Relaxed point defects in HgCN5H2 (P21/c)

Each is one defect in a periodic cell, named by the atoms that it adds and removes. Nearby atoms may have rearranged, and its site needn't be the most stable one. Unless it was free, the lattice is the bulk crystal's, which may come from another functional.

One Hg vacancy (C12H24Hg11N60, charge +2), loosely relaxed in r2SCAN+rVV10:
107
Lattice="-6.7696 0 6.3253 -8.4486 0 -6.5232 0 -13.0157 0" pbc="T T T"
N -7.468 -9.163 -5.681
N -7.263 -4.574 -5.354
N -6.899 -2.193 -5.189
N -6.552 -8.353 -5.06
C -6.577 -3.487 -4.952
N -5.973 -1.422 -4.577
N -10.547 -11.243 -4.469
N -10.569 -3.551 -4.339
N -5.479 -3.497 -4.183
N -10.232 -2.244 -4.225
H -9.748 -11.196 -3.829
Hg -9.522 -5.291 -3.517
Hg -9.085 -7.778 -3.175
Hg -3.978 -7.832 -3.057
H -8.812 -1.801 -2.914
H -3.845 -1.621 -2.833
N -8.311 -10.814 -2.517
N -8.013 -9.505 -2.379
N -12.999 -3.981 -2.154
N -7.915 -4.111 -2.082
N -8.191 -1.724 -2.097
N -3.171 -1.529 -2.063
H -12.749 -0.71 -2.093
N -12.492 -11.509 -1.967
N -2.942 -3.918 -2.026
H -7.674 -0.844 -2.029
H -2.688 -0.626 -1.97
N -7.404 -11.511 -1.888
C -12.574 -2.75 -1.851
C -7.522 -2.869 -1.769
C -2.528 -2.665 -1.752
C -11.98 -9.432 -1.683
C -6.892 -9.434 -1.632
N -12.087 -4.829 -1.627
N -7.01 -4.945 -1.524
N -2.036 -4.762 -1.48
N -11.607 -10.679 -1.365
H -11.819 -7.417 -1.434
H -6.728 -7.416 -1.39
N -6.498 -10.681 -1.333
N -11.323 -8.3 -1.332
N -6.233 -8.302 -1.294
H -1.583 -7.684 -1.125
N -11.44 -2.832 -1.142
N -11.156 -4.15 -1.02
N -6.403 -2.936 -1.027
N -1.393 -2.762 -1.041
N -6.111 -4.248 -0.891
H -10.665 -8.355 -0.547
H -5.571 -8.362 -0.51
Hg -10.172 -1.214 -0.328
Hg -5.305 -1.232 -0.2
Hg -9.966 -11.681 -0.008
Hg -4.937 -11.745 0.178
H -14.697 -4.497 0.196
H -9.639 -4.587 0.275
H -4.617 -4.636 0.379
N -9.102 -8.69 0.653
N -4.039 -8.724 0.695
N -13.91 -10.42 0.803
N -8.834 -10.004 0.816
N -3.786 -10.033 0.872
H -8.51 -5.562 1.129
H -13.57 -5.476 1.058
N -9.02 -4.68 1.086
H -3.474 -5.602 1.232
N -3.973 -4.714 1.175
N -8.719 -2.301 1.179
N -3.64 -2.341 1.179
N -8.186 -8.007 1.283
N -3.13 -8.029 1.333
C -8.341 -3.56 1.45
C -12.766 -10.394 1.547
C -3.269 -3.595 1.482
C -7.719 -10.091 1.567
C -2.676 -10.116 1.643
N -2.691 -1.53 1.695
H -12.48 -12.398 1.8
H -2.468 -12.152 1.788
H -7.591 -12.114 1.831
N -12.399 -9.105 1.82
N -7.808 -1.492 1.766
N -12.071 -11.466 1.93
N -7.085 -11.233 1.924
N -2.263 -8.863 1.929
N -7.302 -8.847 1.856
N -7.226 -3.527 2.199
N -11.912 -2.204 2.348
N -6.921 -2.219 2.375
H -11.327 -11.333 2.655
H -6.441 -11.171 2.726
Hg -11.164 -5.32 2.905
Hg -6.15 -5.265 2.974
Hg -5.752 -7.765 3.373
H -5.431 -1.678 3.56
N -10.009 -10.898 3.775
N -4.912 -10.806 3.9
N -9.665 -9.615 3.991
N -4.622 -9.495 4.055
N -9.138 -11.669 4.393
N -4.832 -1.589 4.399
C -8.554 -9.655 4.765
N -8.215 -10.933 5.018
N -7.851 -8.569 5.179
N -7.876 -4.089 5.439
H -7.194 -8.732 5.958
Hg -6.62 -1.667 6.169

One Hg vacancy (C12H24Hg11N60, charge -2), loosely relaxed in r2SCAN+rVV10:
107
Lattice="-6.7696 0 6.3253 -8.4486 0 -6.5232 0 -13.0157 0" pbc="T T T"
H -7.91 -4.518 -6.033
N -7.553 -8.791 -5.766
N -7.288 -4.626 -5.219
N -6.989 -2.249 -5.106
C -6.584 -3.499 -4.872
N -6.045 -1.462 -4.558
N -10.539 -3.49 -4.201
N -5.426 -3.489 -4.185
N -10.249 -2.172 -4.06
H -9.812 -11.15 -3.952
H -4.871 -11.203 -3.752
Hg -9.37 -5.236 -3.54
Hg -9.178 -7.755 -3.308
Hg -4.17 -7.792 -3.186
H -8.707 -1.82 -2.861
N -8.366 -10.797 -2.59
N -3.362 -10.798 -2.538
N -8.099 -9.477 -2.434
N -13.009 -1.84 -2.19
N -8.068 -1.752 -2.056
N -12.519 -11.556 -2.017
N -7.456 -11.48 -1.969
N -12.873 -4.212 -2.014
N -2.758 -4.187 -1.953
N -7.845 -4.132 -1.989
H -7.546 -0.879 -2.012
N -2.983 -1.8 -1.922
H -2.42 -0.951 -1.856
H -12.654 -0.926 -1.935
C -12.437 -2.965 -1.756
C -12.023 -9.476 -1.746
C -6.982 -9.396 -1.693
C -7.41 -2.892 -1.721
C -2.314 -2.965 -1.609
N -11.628 -10.715 -1.437
N -6.566 -10.633 -1.396
N -11.361 -8.333 -1.414
N -6.329 -8.252 -1.357
H -11.884 -7.46 -1.447
H -6.838 -7.373 -1.421
N -11.992 -5.054 -1.423
N -1.874 -5.056 -1.414
N -6.948 -4.976 -1.43
N -11.315 -3.049 -1.011
N -6.275 -2.97 -1.002
N -1.203 -3.045 -0.872
N -11.069 -4.37 -0.823
N -6.016 -4.289 -0.841
H -10.73 -8.406 -0.61
H -5.671 -8.319 -0.572
Hg -5.042 -1.248 -0.302
Hg -10.244 -1.298 -0.222
Hg -4.948 -11.746 0.006
Hg -10.159 -11.789 0.103
H -9.531 -4.723 0.36
H -4.482 -4.631 0.416
N -9.193 -8.751 0.647
N -4.143 -8.67 0.626
N -14.043 -10.103 0.677
N -8.933 -10.07 0.81
N -3.89 -9.991 0.804
H -13.532 -5.499 1.091
N -13.419 -8.067 1.18
N -8.259 -8.065 1.235
N -3.23 -7.985 1.237
H -8.376 -5.671 1.227
N -8.879 -4.789 1.151
N -3.853 -4.704 1.221
N -8.644 -2.41 1.196
N -3.577 -2.323 1.241
H -3.332 -5.579 1.258
C -12.922 -10.142 1.404
C -7.797 -10.149 1.526
C -8.229 -3.647 1.493
C -2.77 -10.073 1.554
C -3.188 -3.562 1.554
H -12.752 -12.153 1.679
H -2.538 -12.112 1.712
N -12.22 -11.283 1.728
N -12.506 -8.903 1.725
H -7.662 -12.161 1.816
N -7.361 -8.908 1.792
N -2.346 -8.825 1.826
N -7.758 -1.562 1.775
N -2.684 -1.483 1.819
N -7.139 -11.288 1.86
N -2.194 -11.197 1.983
N -7.117 -3.566 2.242
N -11.875 -2.185 2.323
N -6.853 -2.246 2.4
H -6.499 -11.221 2.663
Hg -11.11 -5.23 2.908
Hg -6.027 -5.278 3.106
Hg -5.843 -7.815 3.345
H -10.323 -1.846 3.55
H -5.396 -1.886 3.751
N -4.958 -10.869 3.866
N -4.674 -9.55 4.012
N -9.819 -9.49 3.96
N -9.196 -11.516 4.353
C -8.666 -9.472 4.654
N -8.259 -10.72 4.901
N -7.959 -8.351 5.005
H -8.468 -7.467 5.008
N -7.727 -4.365 5.553
H -7.341 -8.478 5.822
Hg -6.826 -0.024 6.221

One N vacancy (C12H24Hg12N59, charge -3), relaxed in r2SCAN+rVV10:
107
Lattice="-6.7696 0 6.3253 -8.4486 0 -6.5232 0 -13.0157 0" pbc="T T T"
Hg -8.228 -11.904 -6.337
N -7.479 -8.968 -5.587
N -7.035 -2.27 -5.204
N -6.66 -8.289 -4.833
C -6.79 -3.433 -4.581
N -5.732 -9.09 -4.283
Hg -8.128 -5.061 -4.268
N -10.365 -3.525 -4.258
N -10.152 -2.205 -4.062
H -9.899 -11.132 -3.868
N -5.646 -3.325 -3.876
Hg -9.178 -7.382 -3.662
H -8.645 -1.977 -2.772
H -3.733 -1.978 -2.804
N -8.509 -10.61 -2.704
N -3.213 -10.996 -2.411
N -8.331 -9.302 -2.393
N -12.771 -4.021 -2.191
N -7.602 -11.337 -2.126
Hg -4.151 -6.876 -2.061
N -2.698 -4.271 -2.061
N -13.1 -1.656 -2.066
N -12.526 -11.377 -2.003
N -8.036 -1.861 -1.952
N -3.127 -1.903 -1.974
H -7.487 -1.006 -1.979
H -2.605 -1.024 -1.948
H -12.611 -0.772 -1.947
N -7.795 -4.237 -1.777
C -12.405 -2.794 -1.811
C -12.044 -9.289 -1.748
N -11.835 -4.867 -1.693
C -2.394 -3.031 -1.686
C -7.249 -9.27 -1.59
N -11.623 -10.531 -1.454
H -11.881 -7.263 -1.518
C -7.379 -2.992 -1.538
N -6.778 -10.523 -1.418
N -11.39 -8.15 -1.43
H -1.723 -7.617 -1.291
H -7.024 -7.244 -1.255
N -6.882 -5.038 -1.19
N -11.278 -2.884 -1.085
N -6.749 -8.186 -0.989
N -10.95 -4.193 -1.035
N -1.29 -3.042 -0.917
N -6.26 -3.014 -0.798
H -10.734 -8.202 -0.643
N -5.97 -4.321 -0.604
H -5.885 -8.277 -0.456
H -14.348 -6.559 -0.464
H -13.722 -6.151 -0.498
H -0.573 -8.538 -0.419
Hg -10.155 -1.183 -0.275
Hg -5.013 -1.254 -0.157
Hg -5.214 -11.701 -0.143
Hg -0.244 -1.35 -0.132
Hg -10.05 -11.667 -0.012
H -4.36 -4.687 0.424
H -9.494 -4.502 0.412
N -13.858 -10.262 0.774
N -9.008 -9.924 0.823
N -4.28 -8.746 0.767
N -9.363 -8.619 0.758
N -3.972 -10.059 0.879
N -8.755 -4.536 1.112
N -3.699 -4.741 1.209
N -3.357 -8.042 1.349
H -3.171 -5.607 1.267
N -3.546 -2.358 1.342
N -8.622 -2.167 1.276
N -8.508 -7.922 1.431
H -8.431 -5.449 1.409
N -12.804 -1.429 1.445
Hg -11.522 -6.088 1.478
C -8.185 -3.412 1.542
C -12.789 -10.313 1.59
C -2.815 -10.117 1.567
C -7.902 -9.982 1.577
C -3.059 -3.594 1.567
H -12.501 -12.337 1.717
H -2.608 -12.135 1.833
H -7.686 -11.995 1.837
N -12.046 -11.429 1.845
N -2.125 -11.241 1.883
N -7.182 -11.108 1.859
N -2.415 -8.866 1.864
N -2.661 -1.504 1.915
N -7.75 -1.321 1.872
N -7.57 -8.747 1.952
N -11.974 -2.076 2.243
N -7.074 -3.327 2.301
N -6.836 -2.005 2.488
H -11.428 -11.356 2.666
H -6.538 -11.03 2.654
Hg -5.937 -5.12 2.965
Hg -5.936 -7.658 3.258
H -5.298 -1.687 3.663
N -5.002 -10.693 3.917
N -9.719 -9.678 4.013
N -4.733 -9.373 4.059
N -9.064 -11.698 4.54
C -8.598 -9.615 4.738
N -8.507 -5.048 4.817
N -8.165 -10.843 5.065
N -7.914 -8.458 5.059
N -7.66 -4.329 5.5

One N vacancy (C12H24Hg12N59, charge -2, atomic moments summing to 0.6 μB), relaxed in r2SCAN+rVV10:
107
Lattice="-6.7696 0 6.3253 -8.4486 0 -6.5232 0 -13.0157 0" pbc="T T T"
H -7.885 -4.583 -5.968
N -7.105 -4.649 -5.31
N -10.381 -3.286 -4.157
N -10.211 -1.949 -4.23
H -9.965 -11.255 -4.04
Hg -9.46 -7.258 -3.792
N -8.452 -11.101 -2.923
Hg -4.44 -7.48 -2.887
H -8.739 -1.892 -2.888
N -8.248 -9.781 -2.709
Hg -8.413 -5.011 -2.612
N -3.359 -10.589 -2.509
Hg -5.011 -4.975 -2.484
N -7.554 -11.81 -2.283
N -3.133 -9.275 -2.27
N -12.96 -1.707 -2.153
N -12.444 -11.475 -2.094
C -7.314 -3.109 -2.09
N -8.04 -1.946 -2.139
N -2.873 -1.681 -2.097
H -12.439 -0.834 -2.114
N -12.784 -4.085 -2.003
H -7.529 -1.06 -2.036
C -7.177 -9.74 -1.908
C -11.995 -9.385 -1.793
N -2.8 -4.042 -1.79
C -12.324 -2.848 -1.785
N -6.725 -10.969 -1.624
N -11.538 -10.625 -1.557
C -2.281 -2.815 -1.643
N -6.581 -8.583 -1.478
H -7.207 -7.787 -1.502
H -11.869 -7.365 -1.491
N -6.171 -3.281 -1.531
N -11.364 -8.246 -1.442
N -11.889 -4.936 -1.446
H -1.866 -7.206 -1.186
N -1.932 -4.889 -1.195
N -11.18 -2.931 -1.088
N -10.939 -4.249 -0.895
H -10.661 -8.308 -0.702
N -0.944 -4.213 -0.689
H -6.028 -8.658 -0.618
Hg -5.306 -1.556 -0.584
H -0.684 -8.182 -0.401
Hg -9.975 -1.236 -0.328
Hg -15.137 -11.627 -0.164
Hg -5.074 -12.064 -0.084
Hg -9.978 -11.709 -0.124
N -7.111 -6.165 -0.099
N -6.141 -5.74 0.264
N -14.219 -8.586 0.445
N -13.927 -9.9 0.587
H -9.685 -4.575 0.646
N -4.107 -10.249 0.744
N -4.518 -8.963 0.65
H -4.131 -4.891 0.656
N -8.903 -9.969 0.759
N -9.271 -8.667 0.759
H -13.374 -5.533 1.016
N -13.612 -2.266 1.021
N -13.333 -7.89 1.091
N -3.55 -2.386 1.149
N -3.641 -8.207 1.245
N -8.511 -2.289 1.201
C -13.18 -3.514 1.276
C -2.949 -10.237 1.429
C -12.827 -9.961 1.358
N -8.965 -4.621 1.37
N -8.46 -8.007 1.526
N -3.638 -4.755 1.531
N -12.667 -1.432 1.517
H -2.609 -12.247 1.592
H -12.668 -11.974 1.647
C -7.83 -10.065 1.564
C -8.222 -3.534 1.617
N -2.718 -1.412 1.567
H -7.606 -12.089 1.705
N -2.182 -11.324 1.699
N -12.152 -11.097 1.691
N -2.644 -8.972 1.744
N -12.438 -8.716 1.677
H -8.655 -5.537 1.67
H -3.02 -5.54 1.73
C -3.039 -3.522 1.654
N -7.565 -1.475 1.725
N -7.122 -11.199 1.809
N -11.994 -3.468 1.903
N -7.533 -8.849 2.043
N -11.716 -2.15 2.047
N -7.102 -3.484 2.368
N -6.729 -2.179 2.418
H -11.541 -11.012 2.513
H -6.479 -11.157 2.606
Hg -5.957 -5.181 3.234
Hg -5.888 -7.724 3.395
H -10.248 -1.775 3.403
H -5.169 -1.788 3.587
N -4.955 -10.796 3.881
N -4.705 -9.474 4.051
H -9.136 -0.805 4.309
N -9.175 -11.291 4.353
C -8.764 -9.217 4.765
N -8.291 -10.458 4.953
N -8.122 -8.085 5.154
N -7.899 -2.896 5.371
Hg -6.765 -1.168 6.226

One H vacancy (C12H23Hg12N60, charge +1), relaxed in r2SCAN+rVV10:
107
Lattice="-6.7696 0 6.3253 -8.4486 0 -6.5232 0 -13.0157 0" pbc="T T T"
Hg -8.221 -11.916 -6.177
N -7.418 -8.864 -5.59
N -7.142 -10.18 -5.439
N -7.118 -5.173 -5.202
N -7.098 -2.775 -5.147
H -6.591 -6.007 -4.918
C -6.541 -3.988 -4.883
N -6.239 -1.862 -4.682
H -5.851 -12.273 -4.497
N -10.509 -10.998 -4.47
Hg -9.074 -4.973 -4.473
N -10.518 -2.493 -4.113
H -9.842 -10.871 -3.698
Hg -9.297 -7.73 -3.377
H -8.914 -1.816 -2.967
H -3.716 -1.935 -2.855
N -8.313 -10.445 -2.506
N -7.985 -9.131 -2.362
N -7.977 -4.094 -2.254
N -8.268 -1.722 -2.179
H -7.739 -0.854 -2.153
N -12.914 -4.163 -2.075
N -13.28 -1.793 -1.993
N -3.137 -1.841 -2.015
H -2.621 -0.962 -1.951
N -7.42 -11.152 -1.893
N -2.853 -4.222 -1.937
C -7.59 -2.867 -1.882
H -12.769 -0.915 -1.923
N -12.407 -11.296 -1.809
C -11.838 -9.226 -1.717
N -7.084 -4.941 -1.694
C -12.557 -2.921 -1.739
C -6.852 -9.081 -1.64
N -11.952 -4.98 -1.583
C -2.485 -2.971 -1.631
N -11.115 -8.071 -1.488
H -11.656 -7.198 -1.488
H -6.642 -7.061 -1.464
N -11.472 -10.452 -1.321
N -6.484 -10.341 -1.339
N -6.175 -7.96 -1.337
N -1.989 -5.043 -1.295
N -6.49 -2.95 -1.11
N -11.052 -4.274 -0.971
N -6.201 -4.27 -1.014
N -11.405 -2.968 -1.047
N -1.418 -3.024 -0.816
H -10.481 -8.162 -0.677
H -5.516 -8.046 -0.556
N -1.13 -4.335 -0.628
Hg -10.321 -1.219 -0.327
Hg -5.332 -1.238 -0.265
Hg -0.278 -1.357 -0.039
Hg -9.861 -11.764 0.066
Hg -4.996 -11.725 0.068
H -4.859 -4.75 0.249
H -9.523 -4.581 0.247
N -9.064 -8.701 0.602
N -4.13 -8.634 0.567
N -8.794 -10.012 0.823
N -3.83 -9.927 0.838
H -3.706 -5.787 1.039
N -4.19 -4.89 1.02
N -3.259 -7.86 1.12
H -8.353 -5.51 1.102
N -8.911 -4.657 1.07
N -8.147 -7.986 1.182
N -8.697 -2.269 1.156
N -13.247 -8.179 1.322
N -3.916 -2.528 1.27
C -3.519 -3.801 1.437
C -8.295 -3.506 1.464
C -12.768 -10.259 1.59
C -7.671 -10.05 1.559
C -2.72 -9.912 1.596
N -7.252 -8.799 1.789
N -2.349 -8.625 1.768
N -7.851 -1.426 1.796
H -7.534 -12.054 1.932
N -12.112 -11.397 1.913
N -7.011 -11.178 1.946
N -12.341 -9.017 1.862
N -2.985 -1.754 1.879
H -2.572 -11.875 2.052
N -12.124 -3.781 2.055
N -11.949 -2.462 2.149
N -2.385 -3.806 2.17
N -7.233 -3.432 2.283
N -6.979 -2.114 2.47
H -11.442 -11.342 2.689
H -6.387 -11.071 2.753
Hg -10.893 -5.452 2.792
Hg -6.195 -5.166 3.11
Hg -10.617 -7.937 3.199
Hg -5.794 -7.656 3.372
H -5.461 -1.839 3.72
N -9.894 -10.99 3.9
N -4.854 -10.62 4.05
N -9.594 -9.676 4.027
N -4.52 -9.313 4.085
N -9.006 -11.681 4.551
C -8.487 -9.606 4.785
N -8.105 -10.845 5.117
N -7.821 -8.46 5.107
H -8.355 -7.593 5.057
H -7.192 -8.523 5.915

One interstitial Hg atom (C12H24Hg13N60, charge +2), relaxed in r2SCAN+rVV10:
109
Lattice="-6.7696 0 6.3253 -8.4486 0 -6.5232 0 -13.0157 0" pbc="T T T"
Hg -8.228 -11.783 -6.315
N -7.418 -8.766 -5.667
N -7.319 -4.671 -5.345
N -7.01 -2.294 -5.317
C -6.63 -3.546 -5.026
N -10.374 -11.296 -4.509
N -10.654 -3.481 -4.344
N -10.35 -2.17 -4.202
H -9.741 -11.187 -3.711
Hg -9.578 -5.232 -3.605
Hg -9.114 -7.691 -3.186
Hg -4.023 -7.691 -3.024
H -8.81 -1.954 -3.037
H -3.756 -1.798 -2.861
N -8.244 -10.664 -2.463
H -7.514 -1.031 -2.467
N -3.28 -10.731 -2.352
N -7.965 -9.352 -2.332
N -8.126 -1.823 -2.274
N -2.967 -9.428 -2.211
H -12.736 -0.779 -2.167
N -12.461 -11.618 -2.06
N -7.91 -4.205 -2.1
N -12.904 -4.051 -2.083
N -2.886 -4.104 -2.001
N -3.199 -1.72 -1.993
N -7.321 -11.341 -1.853
C -7.474 -2.966 -1.88
C -12.514 -2.789 -1.85
H -2.648 -0.86 -1.946
N -2.372 -11.446 -1.733
C -11.985 -9.527 -1.708
C -2.49 -2.868 -1.694
C -6.836 -9.258 -1.597
N -7.026 -5.025 -1.492
N -11.973 -4.852 -1.511
N -1.959 -4.933 -1.473
N -11.588 -10.784 -1.437
H -11.866 -7.513 -1.441
N -6.42 -10.497 -1.292
N -11.362 -8.391 -1.338
N -6.19 -8.122 -1.261
H -1.632 -7.361 -1.254
H -6.693 -7.237 -1.343
N -6.354 -3.009 -1.142
N -11.37 -2.817 -1.142
N -1.35 -2.924 -0.99
N -6.096 -4.321 -0.919
N -11.06 -4.128 -0.947
H -10.691 -8.418 -0.563
H -5.545 -8.209 -0.468
H -0.495 -8.329 -0.376
Hg -10.059 -1.255 -0.411
Hg -5.165 -1.326 -0.385
Hg -4.809 -11.768 0.015
Hg -10.115 -11.666 0.039
H -14.719 -4.601 0.174
Hg -7.528 -12.865 0.297
H -9.602 -4.816 0.264
H -4.654 -4.633 0.339
N -9.167 -8.591 0.643
N -13.871 -10.077 0.763
N -4.064 -8.84 0.754
N -3.733 -10.149 0.914
N -9.005 -9.904 0.907
H -8.47 -5.812 1.145
H -13.59 -5.556 1.055
N -8.958 -4.918 1.057
N -3.995 -4.681 1.127
N -8.745 -2.548 1.135
N -3.714 -2.291 1.149
N -8.189 -7.93 1.196
H -3.473 -5.553 1.198
N -13.286 -8.072 1.29
N -3.182 -8.123 1.377
C -8.329 -3.79 1.43
C -3.33 -3.545 1.445
C -12.744 -10.139 1.486
N -12.855 -1.477 1.563
H -12.572 -12.158 1.727
C -2.615 -10.182 1.664
C -7.898 -9.994 1.655
N -7.867 -1.72 1.747
N -2.796 -1.462 1.707
N -12.034 -11.288 1.77
N -12.361 -8.905 1.82
N -7.368 -8.79 1.837
H -2.409 -12.192 1.957
N -2.257 -8.926 1.954
N -12.268 -3.499 2.026
N -7.379 -11.199 2.127
N -7.222 -3.7 2.206
N -11.954 -2.19 2.175
N -6.953 -2.397 2.368
H -11.468 -11.207 2.626
H -6.483 -11.089 2.632
H -8.035 -11.662 2.765
Hg -11.24 -5.249 2.797
Hg -5.997 -5.303 3.095
Hg -5.683 -7.806 3.356
H -5.41 -1.81 3.534
N -4.898 -10.91 3.837
N -4.632 -9.597 4.04
N -4.758 -1.683 4.311
C -8.602 -9.376 4.843
N -8.217 -10.627 5.138
N -7.919 -8.254 5.162
N -7.812 -4.234 5.457
Hg -6.969 -1.227 6.084

One interstitial Hg atom (C12H24Hg13N60, charge -2), loosely relaxed in r2SCAN+rVV10:
109
Lattice="-6.7696 0 6.3253 -8.4486 0 -6.5232 0 -13.0157 0" pbc="T T T"
Hg -8.46 -11.661 -6.493
N -7.427 -9.862 -5.671
N -7.328 -4.679 -5.432
N -7.094 -2.298 -5.42
C -6.668 -3.53 -5.128
N -10.378 -11.08 -4.591
H -6.304 -11.904 -4.436
N -5.785 -11.035 -4.392
N -10.566 -3.735 -4.437
N -10.26 -2.427 -4.32
H -9.737 -11.021 -3.792
H -5.061 -10.958 -3.675
Hg -9.555 -5.397 -3.526
H -8.57 -2.412 -3.142
Hg -9.017 -7.789 -2.942
H -3.876 -1.809 -2.742
H -7.158 -1.539 -2.75
N -3.396 -10.67 -2.584
N -8.152 -10.751 -2.462
N -7.776 -2.305 -2.513
N -7.865 -9.448 -2.269
Hg -10.094 -0.186 -2.218
N -12.726 -4.009 -2.053
N -7.793 -4.605 -1.977
N -13.117 -1.646 -2.016
N -7.228 -11.454 -1.887
N -2.982 -4.121 -1.926
C -7.234 -3.394 -1.932
N -3.32 -1.748 -1.879
H -2.779 -0.883 -1.857
H -12.658 -0.743 -1.902
N -12.569 -11.461 -1.775
C -12.372 -2.755 -1.717
C -11.931 -9.434 -1.621
C -2.598 -2.874 -1.618
C -6.734 -9.394 -1.547
N -2.02 -4.941 -1.452
N -11.777 -4.812 -1.513
H -11.683 -7.429 -1.381
N -6.319 -10.64 -1.299
N -11.193 -8.32 -1.327
N -11.624 -10.673 -1.226
N -6.08 -8.25 -1.222
H -6.63 -7.384 -1.214
N -6.997 -5.403 -1.241
N -6.11 -3.421 -1.193
N -1.425 -2.925 -0.963
N -11.245 -2.756 -0.991
N -10.907 -4.056 -0.886
N -6.002 -4.706 -0.774
H -10.575 -8.408 -0.506
H -5.415 -8.319 -0.442
Hg -8.015 -0.6 -0.218
Hg -5.406 -1.416 -0.03
H -14.765 -4.611 0.119
Hg -4.717 -11.892 0.24
N -14.379 -8.549 0.357
H -4.667 -4.919 0.424
H -9.483 -4.453 0.401
N -9.069 -8.65 0.691
N -8.817 -9.969 0.819
N -4.019 -8.553 0.807
Hg -10.366 -12.563 0.902
N -3.75 -9.87 0.933
N -13.45 -7.852 0.93
H -13.573 -5.553 0.922
H -8.331 -5.504 1.128
N -3.966 -4.95 1.185
N -8.879 -4.65 1.216
N -3.725 -2.56 1.203
N -8.166 -7.94 1.324
H -3.448 -5.829 1.269
C -13.1 -9.918 1.433
N -3.082 -7.865 1.398
C -3.302 -3.806 1.455
N -12.984 -1.444 1.482
C -7.718 -10.031 1.58
C -2.607 -9.935 1.628
N -12.622 -8.678 1.614
C -8.242 -3.559 1.743
N -2.765 -1.729 1.672
H -2.479 -11.937 1.924
N -7.288 -8.796 1.894
N -2.172 -8.709 1.922
N -12.318 -3.437 1.936
N -8.826 -2.369 1.888
H -7.675 -12.001 2.025
N -7.072 -11.184 1.95
N -12.068 -2.122 2.102
N -6.987 -3.527 2.242
N -7.903 -1.59 2.493
Hg -11.163 -5.139 2.67
N -6.818 -2.265 2.713
H -6.443 -11.085 2.752
Hg -10.954 -7.648 3.035
Hg -5.861 -5.213 3.164
Hg -5.748 -7.751 3.352
H -5.277 -1.738 3.687
N -9.887 -9.354 3.896
N -4.962 -10.752 4.046
N -4.578 -9.458 4.117
N -9.266 -11.36 4.367
C -8.774 -9.279 4.645
N -8.368 -10.52 4.943
H -8.607 -7.25 4.872
N -8.128 -8.141 4.991
N -7.862 -4.233 5.449
H -7.464 -8.197 5.771
Hg -6.991 -1.168 6.006

One interstitial Hg atom (C12H24Hg13N60, charge +1, atomic moments summing to 0.8 μB), relaxed in r2SCAN+rVV10:
109
Lattice="-6.7696 0 6.3253 -8.4486 0 -6.5232 0 -13.0157 0" pbc="T T T"
Hg -8.228 -11.779 -6.311
H -7.959 -4.651 -6.118
N -7.414 -8.738 -5.709
N -7.318 -4.718 -5.32
N -7.062 -2.336 -5.264
H -6.81 -5.598 -5.245
C -6.658 -3.582 -4.984
N -6.158 -1.506 -4.696
N -10.396 -11.266 -4.53
N -10.647 -3.516 -4.309
N -5.531 -3.518 -4.251
N -10.364 -2.202 -4.146
H -9.742 -11.167 -3.746
Hg -9.558 -5.244 -3.541
Hg -9.106 -7.705 -3.132
Hg -4.017 -7.701 -3.036
H -8.85 -1.923 -2.943
N -8.188 -10.7 -2.599
N -3.197 -10.711 -2.401
N -7.962 -9.388 -2.351
H -7.566 -0.977 -2.343
N -8.145 -1.802 -2.203
H -12.757 -0.868 -2.169
N -7.222 -11.39 -2.081
N -7.922 -4.18 -2.052
N -12.983 -4.128 -2.13
N -12.414 -11.538 -2.016
N -2.821 -4.161 -2.008
N -3.121 -1.782 -2.037
C -12.589 -2.879 -1.852
N -2.292 -11.41 -1.767
C -7.486 -2.936 -1.829
C -11.942 -9.449 -1.7
C -6.809 -9.317 -1.658
C -2.432 -2.922 -1.703
N -12.072 -4.948 -1.555
N -6.334 -10.558 -1.476
N -7.018 -5.006 -1.482
N -11.53 -10.696 -1.422
H -11.832 -7.433 -1.434
N -1.913 -4.986 -1.441
N -11.314 -8.306 -1.346
N -6.179 -8.18 -1.274
H -6.71 -7.31 -1.307
N -6.341 -2.99 -1.125
N -11.464 -2.928 -1.116
N -1.318 -2.97 -0.959
N -6.074 -4.305 -0.93
N -11.169 -4.241 -0.948
H -10.651 -8.348 -0.562
H -5.537 -8.278 -0.479
Hg -5.094 -1.313 -0.441
Hg -10.386 -1.231 -0.253
Hg -4.67 -11.791 -0.097
Hg -10.089 -11.696 0.131
H -9.683 -4.787 0.223
Hg -7.473 -12.894 0.265
H -4.601 -4.66 0.313
N -9.17 -8.61 0.627
N -4.045 -8.782 0.734
N -13.879 -10.05 0.752
N -3.74 -10.094 0.897
N -8.984 -9.913 0.934
H -8.496 -5.773 1.033
N -9.018 -4.895 0.997
N -8.19 -7.914 1.129
N -3.957 -4.722 1.112
N -13.285 -8.036 1.242
H -3.438 -5.595 1.186
N -8.901 -2.526 1.246
N -3.709 -2.335 1.175
N -3.155 -8.074 1.359
C -8.412 -3.764 1.411
C -12.761 -10.103 1.491
C -3.309 -3.584 1.462
C -2.623 -10.141 1.646
C -7.856 -9.959 1.663
H -12.615 -12.108 1.791
N -12.07 -11.244 1.814
N -12.372 -8.863 1.8
N -7.344 -8.737 1.784
N -2.811 -1.501 1.757
N -2.244 -8.89 1.939
N -8.037 -1.704 1.892
H -2.452 -12.151 1.953
N -7.271 -3.69 2.13
N -7.303 -11.112 2.172
N -12.015 -2.205 2.239
N -7.064 -2.388 2.409
H -7.961 -11.665 2.72
H -11.495 -11.153 2.66
H -6.434 -10.98 2.709
Hg -11.232 -5.25 2.821
Hg -6.085 -5.32 2.927
Hg -5.643 -7.778 3.32
H -10.463 -1.864 3.436
H -5.47 -1.859 3.543
N -4.865 -10.843 3.886
N -4.601 -9.527 4.066
N -9.677 -9.404 4.077
N -4.816 -1.752 4.324
H -9.339 -0.925 4.319
C -8.556 -9.334 4.824
N -8.161 -10.581 5.127
H -8.379 -7.312 5.055
N -7.894 -8.204 5.152
N -7.786 -4.28 5.511
H -7.235 -8.277 5.936
Hg -6.975 -1.235 6.115
